Relaxed structures: amorphous B43Al29Si28 oxide

A learned potential made each cell by melting and quenching, and DFT then relaxed it at 0 K.

A cell of the glass, with its volume free (Al11B17O64Si11), relaxed in r2SCAN+rVV10:
103
Lattice="11.2165 0 0 0 11.2165 0 0 0 11.2165" pbc="T T T"
Si 2.937 1.371 0.032
Si 1.644 9.789 0.142
O 8.769 4.66 0.275
O 5.228 7.148 0.309
B 10.081 4.501 0.54
O 4.215 4.31 0.593
B 5.419 3.682 0.698
O 10.993 5.802 0.72
O 7.207 1.29 0.887
O 7.139 9.833 0.929
B 3.399 5.03 1.454
B 5.234 6.402 1.477
O 2.834 1.536 1.627
B 6.148 1.595 1.729
O 2.118 4.688 1.663
O 1.925 9.623 1.732
O 5.694 2.919 1.801
O 10.393 3.802 1.778
O 6.359 5.849 1.951
O 3.979 6.149 2.023
B 7.768 9.748 2.137
Al 0.536 4.986 2.193
O 5.482 0.687 2.465
B 9.343 3.18 2.608
O 8.549 10.765 2.605
O 7.641 8.579 2.839
Al 3.819 0.92 2.889
O 9.642 1.91 2.911
O 8.274 3.87 2.982
B 2.045 10.013 3.006
Al 7.231 5.195 3.265
O 3.17 10.634 3.552
Si 8.975 0.66 3.713
O 0.296 5.389 3.813
O 1.144 9.798 4.014
O 8.26 6.374 4.084
Si 8.527 7.984 4.051
O 10.01 8.481 4.144
O 4.168 4.268 4.226
O 3.428 2.04 4.352
B 3.093 3.444 4.433
O 7.631 1.197 4.454
O 10.047 0.082 4.725
O 1.844 3.826 4.685
B 1.164 5.094 4.805
O 6.108 5.451 4.766
B 4.763 5.198 5.02
Al 10.821 9.782 4.979
B 6.86 0.596 5.421
O 5.534 0.958 5.441
Al 2.386 10.025 5.435
O 7.694 8.208 5.498
O 3.024 8.455 5.632
Si 4.052 1.372 5.819
Al 7.278 6.457 5.782
O 1.373 5.892 5.853
O 4.118 5.819 6.058
O 3.108 0.189 6.235
Al 2.65 6.949 6.278
O 7.342 10.915 6.291
O 0.798 10.035 6.381
O 8.306 5.372 6.656
O 4.069 2.7 6.755
O 9.769 9.315 6.758
Al 8.033 9.445 6.772
O 9.276 2.96 7.013
O 6.642 3.309 6.996
O 6.136 6.901 7.155
Si 8.015 4.028 7.424
B 10.409 2.825 7.567
Si 11.118 9.538 7.662
Si 5.222 3.141 7.826
Al 4.611 6.149 7.864
O 3.031 6.932 8.048
O 0.279 2.75 8.171
B 6.413 7.795 8.19
O 7.31 8.747 8.199
O 0.549 8.225 8.279
O 4.895 4.566 8.48
O 10.776 10.707 8.727
O 5.443 1.86 8.755
O 8.143 4.144 9.028
Al 1.794 7.486 9.234
O 5.473 7.493 9.217
B 5.401 1.098 9.876
O 1.214 5.967 9.888
O 6.292 0.067 10.012
Al 0.553 2.61 9.958
O 7.121 6.256 10.292
Si 10.406 11.069 10.28
O 2.182 2.501 10.393
Si 7.568 4.706 10.438
B 5.971 6.975 10.428
O 10.751 1.39 10.534
O 8.819 10.928 10.523
O 10.996 4.127 10.568
O 2.168 8.519 10.555
B 0.403 5.412 10.712
O 2.379 11.125 10.801
O 4.528 1.386 10.877
O 6.335 3.799 10.895
O 0.027 10.038 11.212
Si 7.382 11.143 11.205

A cell of the glass, with its volume free (Al11B17O64Si11), relaxed in r2SCAN+rVV10:
103
Lattice="10.8568 0 0 0 10.8568 0 0 0 10.8568" pbc="T T T"
Si 5.008 0.996 0.005
Si 7.738 3.349 0.054
Al 5.004 4.287 0.142
Si 10.09 5.159 0.129
O 9.243 3.833 0.382
O 9.266 6.49 0.505
Si 6.461 8.564 0.504
O 0.599 5.178 0.987
O 1.186 7.544 0.957
O 9.946 8.985 1.037
O 6.133 7.125 1.204
O 2.356 1.089 1.412
O 7.445 2.43 1.369
O 4.643 0.522 1.534
B 1.364 6.172 1.505
B 1.302 0.32 1.726
O 4.831 5.182 1.681
O 6.623 9.606 1.714
O 0.035 0.852 1.783
B 5.313 6.456 2.009
O 1.492 9.846 2.052
B 3.483 0.83 2.189
Si 0.235 8.833 2.166
O 2.33 6.058 2.364
B 10.05 0.468 2.773
B 6.208 10.291 2.822
Si 7.633 1.93 2.912
O 6.671 0.672 3.144
Al 3.621 5.216 3.109
O 0.206 7.549 3.14
O 9.107 1.295 3.226
O 3.329 3.53 3.151
O 4.735 6.829 3.212
O 10.23 10.032 3.365
O 3.374 0.824 3.515
O 5.501 9.647 3.847
O 1.198 2.979 4.018
O 7.392 3.087 3.981
B 2.541 3.016 4.104
B 0.233 7.173 4.457
O 7.893 9.007 4.518
Al 4.364 7.175 4.923
Al 9.461 9.485 4.91
B 0.263 2.625 4.98
O 3.511 5.589 5.002
O 0.933 6.173 4.983
Al 3.928 1.034 5.113
O 5.697 4.286 5.078
Si 6.422 9.133 5.118
B 6.85 3.562 5.171
O 10.131 3.575 5.188
O 10.294 7.957 5.285
O 3.204 2.717 5.375
O 0.375 1.418 5.561
O 5.52 1.41 5.675
O 5.752 7.791 5.674
Al 4.207 4.144 5.946
O 2.979 7.835 5.986
O 3.568 10.475 6.005
B 9.957 4.351 6.296
Al 2.046 6.269 6.33
O 7.456 3.351 6.395
O 9.274 5.518 6.359
O 6.527 10.189 6.372
O 9.626 10.377 6.467
B 6.141 0.615 6.552
Al 9.769 7.097 6.786
Si 2.833 9.324 6.798
Al 0.389 0.331 6.895
O 1.277 9.675 6.923
O 2.897 4.97 7.272
O 10.712 3.895 7.389
O 8.752 8.363 7.401
O 0.589 6.915 7.535
B 8.94 9.692 7.555
O 4.957 3.693 7.68
O 6.459 1.187 7.792
Al 6.615 2.979 7.843
O 3.582 9.019 8.211
O 0.864 1.15 8.335
O 2.741 2.641 8.533
Si 3.532 4.056 8.516
O 8.658 10.469 8.624
B 10.83 4.119 8.717
B 1.426 2.278 8.766
B 0.581 7.293 8.872
Al 7.489 0.724 9.176
O 7.699 2.566 9.389
O 10.31 5.226 9.356
O 0.688 3.245 9.466
O 1.758 7.154 9.546
O 10.359 7.944 9.459
Si 3.935 9.466 9.711
O 3.994 0.213 9.837
O 3.835 4.873 9.841
O 5.29 8.792 10.271
O 6.479 0.439 10.509
O 7.834 8.456 10.507
O 6.697 4.531 10.657
B 1.94 7.894 10.69
O 2.776 8.926 10.736
O 4.84 2.576 10.77
Si 9.349 7.986 10.756

A cell of the glass, with its volume free (Al12B16O64Si11), relaxed in r2SCAN+rVV10:
103
Lattice="10.987 0 0 0 10.987 0 0 0 10.987" pbc="T T T"
B 5.409 1.633 0.005
O 6.361 9.381 0.005
B 10.644 8.688 0.114
Si 5.173 8.343 0.442
O 0.955 9.219 0.387
O 2.297 0.23 0.463
O 9.611 9.787 0.485
O 7.417 5.814 0.673
O 9.86 4.866 0.835
Si 6.941 10.662 0.811
O 5.712 0.72 1.002
B 1.337 10.38 0.974
O 10.013 7.725 1.12
Al 8.856 6.348 1.445
O 5.168 8.28 2.042
Si 9.008 8.987 1.965
B 10.424 4.535 2.073
O 7.773 10.115 2.111
O 0.806 10.821 2.146
O 0.37 3.627 2.226
O 8.026 7.653 2.363
O 2.203 2.314 2.763
B 1.602 3.533 2.924
O 9.75 5.394 2.954
Al 6.369 7.66 3.093
O 10.071 9.274 3.175
B 3.194 1.667 3.469
O 2.087 4.54 3.609
Si 1.301 10.887 3.663
O 2.857 0.349 3.814
O 4.361 2.21 3.843
B 0.039 8.591 3.85
O 5.891 6.308 4.077
O 10.893 7.309 4.223
O 1.266 9.246 4.191
O 6.314 0.071 4.316
O 2.941 6.905 4.292
O 8.675 1.996 4.458
O 0.304 0.716 4.585
Si 10.01 5.953 4.574
O 6.946 8.456 4.558
Al 5.589 1.519 4.837
Al 1.773 5.693 4.898
Al 9.66 0.698 5.099
O 8.559 6.1 5.139
Si 7.2 9.969 5.055
Al 4.473 6.245 5.174
O 8.755 10.239 5.181
O 0.148 5.106 5.304
Al 2.742 8.339 5.348
B 8.096 2.747 5.395
O 6.688 2.894 5.411
Al 7.012 6.74 5.643
O 4.522 7.899 5.857
O 3.14 5.143 6.028
O 5.812 5.492 6.347
O 3.149 9.852 6.271
O 4.867 1.095 6.403
O 8.849 3.299 6.438
O 1.683 7.415 6.419
O 6.59 9.84 6.636
B 3.841 1.853 6.802
Al 5.972 3.837 6.8
Al 4.839 9.338 6.785
O 9.578 1.107 6.891
O 2.565 1.51 6.996
O 4.18 3.273 6.963
B 3.104 4.212 7.003
B 9.76 2.474 7.062
O 7.407 7.647 7.12
Al 2.048 10.83 7.227
O 0.474 10.237 7.286
B 7.611 8.933 7.367
O 10.857 2.902 7.712
B 1.4 7.449 7.738
O 2.159 4.138 7.954
O 8.576 9.581 8.004
Al 9.953 10.636 7.989
O 6.666 3.058 8.147
O 0.278 6.762 8.142
O 4.733 9.056 8.466
Si 1.067 3.216 8.729
O 2.235 8.023 8.688
O 2.743 10.596 8.987
B 10.455 7.062 9.187
Si 3.365 9.006 9.268
O 1.762 1.981 9.503
O 10.084 0.243 9.63
Si 6.986 3.559 9.619
O 9.582 6.081 9.636
O 6.334 5.036 9.72
O 10.511 8.273 9.773
O 8.619 3.594 9.854
O 0.336 4.075 9.89
Si 2.775 0.881 10.088
O 4.252 1.513 10.243
Si 9.831 4.588 10.176
B 9.25 10.871 10.595
O 6.289 2.63 10.748
B 6.438 5.948 10.737
O 5.482 6.919 10.742
O 8.029 0.426 10.837
O 3.728 8.821 10.828

A cell of the glass, with its volume free (Al11B17O64Si11), relaxed in r2SCAN+rVV10:
103
Lattice="11.1417 0 0 0 11.1417 0 0 0 11.1417" pbc="T T T"
O 4.176 4.317 0.035
O 6.634 3.283 0.201
Al 0.856 5.448 0.161
B 4.059 8.037 0.217
O 2.492 8.201 0.332
O 4.706 9.253 0.26
Si 8.165 3.557 0.588
B 1.901 0.875 0.691
O 8.698 7.389 0.738
B 7.295 7.464 0.844
O 10.544 5.917 0.883
B 9.246 6.094 0.894
Si 4.335 10.712 0.852
O 2.713 10.962 0.939
B 10.593 0.419 0.955
O 8.3 5.108 1.05
O 2.154 5.93 1.236
O 0.649 0.934 1.275
O 4.17 7.086 1.311
Al 3.856 5.279 1.41
B 2.622 7.296 1.535
O 9.546 0.518 1.85
O 8.423 2.642 1.938
O 6.754 7.847 2.005
B 8.65 1.379 2.339
O 4.892 10.913 2.334
O 2.313 7.807 2.807
O 4.274 4.732 2.917
B 7.526 8.342 3.037
O 7.857 9.678 2.99
O 7.89 0.895 3.46
Al 4.351 0.462 3.809
O 5.017 2.187 3.823
B 8.046 10.629 3.936
O 10.671 4.697 3.971
O 8.371 5.195 4.148
O 7.925 7.546 4.051
O 2.401 2.87 4.237
Al 3.97 3.631 4.162
O 1.6 5.721 4.295
Si 2.353 7.161 4.284
O 2.755 0.285 4.399
Al 6.516 1.664 4.519
B 9.459 4.459 4.488
B 7.856 6.345 4.687
B 0.671 4.871 4.798
O 3.849 6.89 4.905
O 5.692 0.136 4.993
Si 2.074 1.563 5.117
O 8.158 10.492 5.254
O 1.627 8.082 5.442
O 0.481 1.498 5.464
O 9.33 3.445 5.49
O 4.272 4.389 5.729
O 7.123 2.614 5.786
O 0.663 4.308 6.028
O 7.347 6.27 5.953
Al 6.605 10.228 6.035
O 6.097 8.616 6.076
Si 3.892 5.849 6.186
Al 10.926 2.849 6.26
B 8.124 3.272 6.347
O 2.836 1.71 6.594
Si 6.395 7.26 6.811
O 2.52 6.127 7.016
Si 1.646 7.517 6.97
O 5.031 6.462 7.26
O 0.103 7.166 7.417
O 8.298 3.648 7.611
O 6.659 10.821 7.694
O 10.439 2.12 7.889
B 10.981 0.804 8.137
Si 2.523 1.47 8.139
O 2.249 8.442 8.153
O 1.147 0.563 8.253
B 7.305 0.455 8.435
O 6.898 7.452 8.358
O 10.064 10.969 8.361
O 3.673 0.629 8.925
Al 8.975 2.717 8.89
O 2.142 2.864 8.909
Si 10.877 7.229 8.99
O 7.906 1.312 9.121
Al 5.576 6.604 9.336
O 9.426 6.654 9.284
O 5.956 4.946 9.396
O 5.012 2.477 9.452
O 11.022 8.76 9.573
Al 8.098 7.707 9.671
Al 2.374 7.76 9.732
O 8.49 9.392 9.707
Si 9.972 9.996 9.675
B 4.537 1.245 9.81
O 1.016 6.536 9.828
O 4.112 7.358 9.978
B 1.835 2.916 10.258
Si 5.436 3.769 10.348
O 9.172 3.236 10.51
O 1.06 3.856 10.784
O 6.696 7.259 10.765
O 4.992 0.633 10.94
O 10.388 10.922 10.916
O 2.343 1.868 11.018

A cell of the glass, with its volume free (Al11B17O62Si10), relaxed in r2SCAN+rVV10:
100
Lattice="10.9585 0 0 0 10.9585 0 0 0 10.9585" pbc="T T T"
O 9.566 9.758 0.138
B 8.294 2.276 0.158
O 6.109 7.171 0.259
O 8.443 3.599 0.611
Si 9.385 8.268 0.619
O 5.179 9.864 0.603
O 7.222 1.577 0.652
O 3.963 6.125 0.761
O 10.76 7.429 0.832
O 4.612 1.507 0.852
O 10.945 0.929 1.525
O 1.649 6.12 1.505
Si 5.982 1.853 1.651
B 0.371 2.298 1.836
B 9.086 3.662 1.811
B 0.458 6.754 1.805
B 4.818 9.459 1.843
O 10.395 3.248 1.936
Al 6.76 7.333 2.01
O 1.65 2.593 2.125
O 8.44 8.095 2.055
O 5.965 3.376 2.175
Al 3.241 5.975 2.5
O 5.642 8.546 2.539
O 3.708 9.795 2.512
B 0.328 10.849 2.523
O 10.444 9.832 2.689
O 6.118 0.773 2.845
O 6.543 5.864 2.848
O 8.461 4.091 2.932
O 3.12 4.32 2.957
B 2.401 3.223 3.076
O 10.928 6.663 3.057
O 1.447 0.088 3.191
Si 6.85 4.318 3.175
Al 9.128 9.074 3.48
O 3.592 7.159 3.632
Al 4.128 8.773 3.9
O 7.913 10.136 3.991
Si 6.58 0.017 4.196
O 2.424 2.481 4.306
Al 2.012 0.709 4.636
O 6.519 3.781 4.659
Si 10.879 6.743 4.66
O 5.368 9.971 4.689
O 9.832 8.082 4.851
O 10.337 5.334 5.199
O 6.601 1.157 5.345
B 3.383 2.453 5.407
O 1.264 7.094 5.409
O 3.138 9.323 5.419
O 3.591 1.044 5.54
Si 6.938 2.698 5.816
O 0.892 0.44 5.895
O 8.547 2.761 5.885
O 3.747 3.475 6.083
Al 4.371 10.469 6.093
B 10.183 4.602 6.365
Al 2.156 8.175 6.388
O 10.693 3.329 6.511
B 9.649 2.436 6.636
O 7.614 6.418 6.636
Al 9.985 8.79 6.556
O 9.016 10.153 6.67
O 0.734 9.249 6.888
B 1.226 10.575 6.891
O 5.371 5.66 7.058
O 6.186 3.007 7.178
B 8.875 6.365 7.216
B 8.775 0.29 7.407
O 9.686 1.333 7.407
Al 4.798 4.052 7.383
O 9.453 5.118 7.385
B 6.532 6.156 7.449
O 5.352 10.136 7.408
O 9.591 7.453 7.529
O 3.125 7.758 7.717
O 2.246 10.826 7.782
O 7.669 0.381 8.191
Si 6.364 10.478 8.585
O 6.802 6.402 8.814
O 3.912 4.053 8.877
O 2.545 2.123 9.03
B 3.144 7.282 8.961
Si 2.076 0.608 9.25
O 6.836 9.079 9.304
B 2.897 3.385 9.479
O 5.562 0.483 9.597
O 2.095 6.726 9.602
O 0.592 0.323 9.716
O 4.376 7.387 9.695
Si 7.065 7.593 9.818
O 3.075 10.856 10.313
O 9.241 1.675 10.414
O 2.202 3.95 10.518
O 8.498 7.419 10.535
Si 4.563 0.219 10.814
Al 10.244 0.356 10.795
Al 2.335 5.61 10.864
B 4.749 6.88 10.878
